Relaxed structures from a DFT study of a single Cu adatom on Rh(111) with a quarter monolayer of S

They can include metastable forms and reference structures, such as a clean host or a free molecule. Learned potentials proposed many of the starting structures, and made any amorphous part.

A clean slab (Rh64S4, net moment 1.7 μB), relaxed in r2SCAN+rVV10 with the first 32 atoms held:
68
Lattice="10.7147 0 0 5.3573 9.2792 0 0 0 23.7" pbc="T T F"
Rh 1.339 0.773 2
Rh 4.018 0.773 2
Rh 6.697 0.773 2
Rh 9.375 0.773 2
Rh 2.679 3.093 2
Rh 5.357 3.093 2
Rh 8.036 3.093 2
Rh 10.715 3.093 2
Rh 4.018 5.413 2
Rh 6.697 5.413 2
Rh 9.375 5.413 2
Rh 12.054 5.413 2
Rh 5.357 7.733 2
Rh 8.036 7.733 2
Rh 10.715 7.733 2
Rh 13.393 7.733 2
Rh 2.679 1.547 4.187
Rh 5.357 1.547 4.187
Rh 8.036 1.547 4.187
Rh 10.715 1.547 4.187
Rh 4.018 3.866 4.187
Rh 6.697 3.866 4.187
Rh 9.375 3.866 4.187
Rh 12.054 3.866 4.187
Rh 5.357 6.186 4.187
Rh 8.036 6.186 4.187
Rh 10.715 6.186 4.187
Rh 13.393 6.186 4.187
Rh 6.697 8.506 4.187
Rh 9.375 8.506 4.187
Rh 12.054 8.506 4.187
Rh 14.733 8.506 4.187
Rh 0 0 6.343
Rh 5.357 0 6.343
Rh 4.021 2.321 6.346
Rh 6.694 2.321 6.346
Rh 9.378 2.321 6.346
Rh 12.051 2.321 6.346
Rh 2.679 4.64 6.343
Rh 5.357 4.636 6.346
Rh 8.036 4.64 6.343
Rh 10.715 4.636 6.346
Rh 6.7 6.961 6.346
Rh 9.373 6.961 6.346
Rh 12.057 6.961 6.346
Rh 14.73 6.961 6.346
Rh 8.036 9.276 6.346
Rh 13.393 9.276 6.346
Rh 5.357 3.093 8.518
Rh 10.715 3.093 8.518
Rh 8.036 7.733 8.518
Rh 13.393 7.733 8.518
Rh 1.316 0.76 8.555
Rh 4.041 0.76 8.555
Rh 6.674 0.76 8.555
Rh 9.399 0.76 8.555
Rh 2.679 3.12 8.555
Rh 8.036 3.12 8.555
Rh 3.995 5.4 8.555
Rh 6.72 5.4 8.555
Rh 9.352 5.4 8.555
Rh 12.077 5.4 8.555
Rh 5.357 7.759 8.555
Rh 10.715 7.759 8.555
S 2.679 1.547 10.177
S 8.036 1.547 10.177
S 5.357 6.186 10.177
S 10.715 6.186 10.177

A clean slab (Rh64S4), relaxed in PBEsol with the first 32 atoms held:
68
Lattice="10.692 0 0 5.346 9.2596 0 0 0 23.65" pbc="T T F"
Rh 1.337 0.772 1.996
Rh 4.01 0.772 1.996
Rh 6.683 0.772 1.996
Rh 9.356 0.772 1.996
Rh 2.673 3.087 1.996
Rh 5.346 3.087 1.996
Rh 8.019 3.087 1.996
Rh 10.692 3.087 1.996
Rh 4.01 5.402 1.996
Rh 6.683 5.402 1.996
Rh 9.356 5.402 1.996
Rh 12.029 5.402 1.996
Rh 5.346 7.716 1.996
Rh 8.019 7.716 1.996
Rh 10.692 7.716 1.996
Rh 13.365 7.716 1.996
Rh 2.673 1.543 4.178
Rh 5.346 1.543 4.178
Rh 8.019 1.543 4.178
Rh 10.692 1.543 4.178
Rh 4.01 3.858 4.178
Rh 6.683 3.858 4.178
Rh 9.356 3.858 4.178
Rh 12.029 3.858 4.178
Rh 5.346 6.173 4.178
Rh 8.019 6.173 4.178
Rh 10.692 6.173 4.178
Rh 13.365 6.173 4.178
Rh 6.683 8.488 4.178
Rh 9.356 8.488 4.178
Rh 12.029 8.488 4.178
Rh 14.702 8.488 4.178
Rh 0 0 6.327
Rh 5.346 0 6.327
Rh 4.012 2.317 6.332
Rh 6.68 2.317 6.332
Rh 9.358 2.317 6.332
Rh 12.026 2.317 6.332
Rh 2.673 4.63 6.327
Rh 5.346 4.627 6.332
Rh 8.019 4.63 6.327
Rh 10.692 4.627 6.332
Rh 6.685 6.946 6.332
Rh 9.353 6.946 6.332
Rh 12.031 6.946 6.332
Rh 14.699 6.946 6.332
Rh 8.019 9.257 6.332
Rh 13.365 9.257 6.332
Rh 1.314 0.759 8.529
Rh 4.032 0.759 8.529
Rh 6.66 0.759 8.529
Rh 9.378 0.759 8.529
Rh 2.673 3.113 8.529
Rh 5.346 3.087 8.493
Rh 8.019 3.113 8.529
Rh 10.692 3.087 8.493
Rh 3.987 5.388 8.529
Rh 6.705 5.388 8.529
Rh 9.333 5.388 8.529
Rh 12.051 5.388 8.529
Rh 5.346 7.742 8.529
Rh 8.019 7.716 8.493
Rh 10.692 7.742 8.529
Rh 13.365 7.716 8.493
S 2.673 1.543 10.142
S 8.019 1.543 10.142
S 5.346 6.173 10.142
S 10.692 6.173 10.142

A clean slab (Rh64S4), relaxed in RPBE with the first 32 atoms held:
68
Lattice="10.9002 0 0 5.4501 9.4399 0 0 0 24.1105" pbc="T T F"
Rh 1.363 0.787 2.035
Rh 4.088 0.787 2.035
Rh 6.813 0.787 2.035
Rh 9.538 0.787 2.035
Rh 2.725 3.147 2.035
Rh 5.45 3.147 2.035
Rh 8.175 3.147 2.035
Rh 10.9 3.147 2.035
Rh 4.088 5.507 2.035
Rh 6.813 5.507 2.035
Rh 9.538 5.507 2.035
Rh 12.263 5.507 2.035
Rh 5.45 7.867 2.035
Rh 8.175 7.867 2.035
Rh 10.9 7.867 2.035
Rh 13.625 7.867 2.035
Rh 2.725 1.573 4.26
Rh 5.45 1.573 4.26
Rh 8.175 1.573 4.26
Rh 10.9 1.573 4.26
Rh 4.088 3.933 4.26
Rh 6.813 3.933 4.26
Rh 9.538 3.933 4.26
Rh 12.263 3.933 4.26
Rh 5.45 6.293 4.26
Rh 8.175 6.293 4.26
Rh 10.9 6.293 4.26
Rh 13.625 6.293 4.26
Rh 6.813 8.653 4.26
Rh 9.538 8.653 4.26
Rh 12.263 8.653 4.26
Rh 14.988 8.653 4.26
Rh 4.09 2.362 6.449
Rh 6.81 2.362 6.449
Rh 9.54 2.362 6.449
Rh 12.26 2.362 6.449
Rh 5.45 4.717 6.449
Rh 10.9 4.717 6.449
Rh 6.815 7.082 6.449
Rh 9.535 7.082 6.449
Rh 12.265 7.082 6.449
Rh 14.985 7.082 6.449
Rh 8.175 9.437 6.449
Rh 13.625 9.437 6.449
Rh 0 0 6.451
Rh 5.45 0 6.451
Rh 2.725 4.72 6.451
Rh 8.175 4.72 6.451
Rh 5.45 3.147 8.647
Rh 10.9 3.147 8.647
Rh 8.175 7.867 8.647
Rh 13.625 7.867 8.647
Rh 1.34 0.774 8.7
Rh 4.111 0.774 8.7
Rh 6.79 0.774 8.7
Rh 9.561 0.774 8.7
Rh 2.725 3.173 8.7
Rh 8.175 3.173 8.7
Rh 4.065 5.494 8.7
Rh 6.836 5.494 8.7
Rh 9.515 5.494 8.7
Rh 12.286 5.494 8.7
Rh 5.45 7.893 8.7
Rh 10.9 7.893 8.7
S 2.725 1.573 10.328
S 8.175 1.573 10.328
S 5.45 6.293 10.328
S 10.9 6.293 10.328
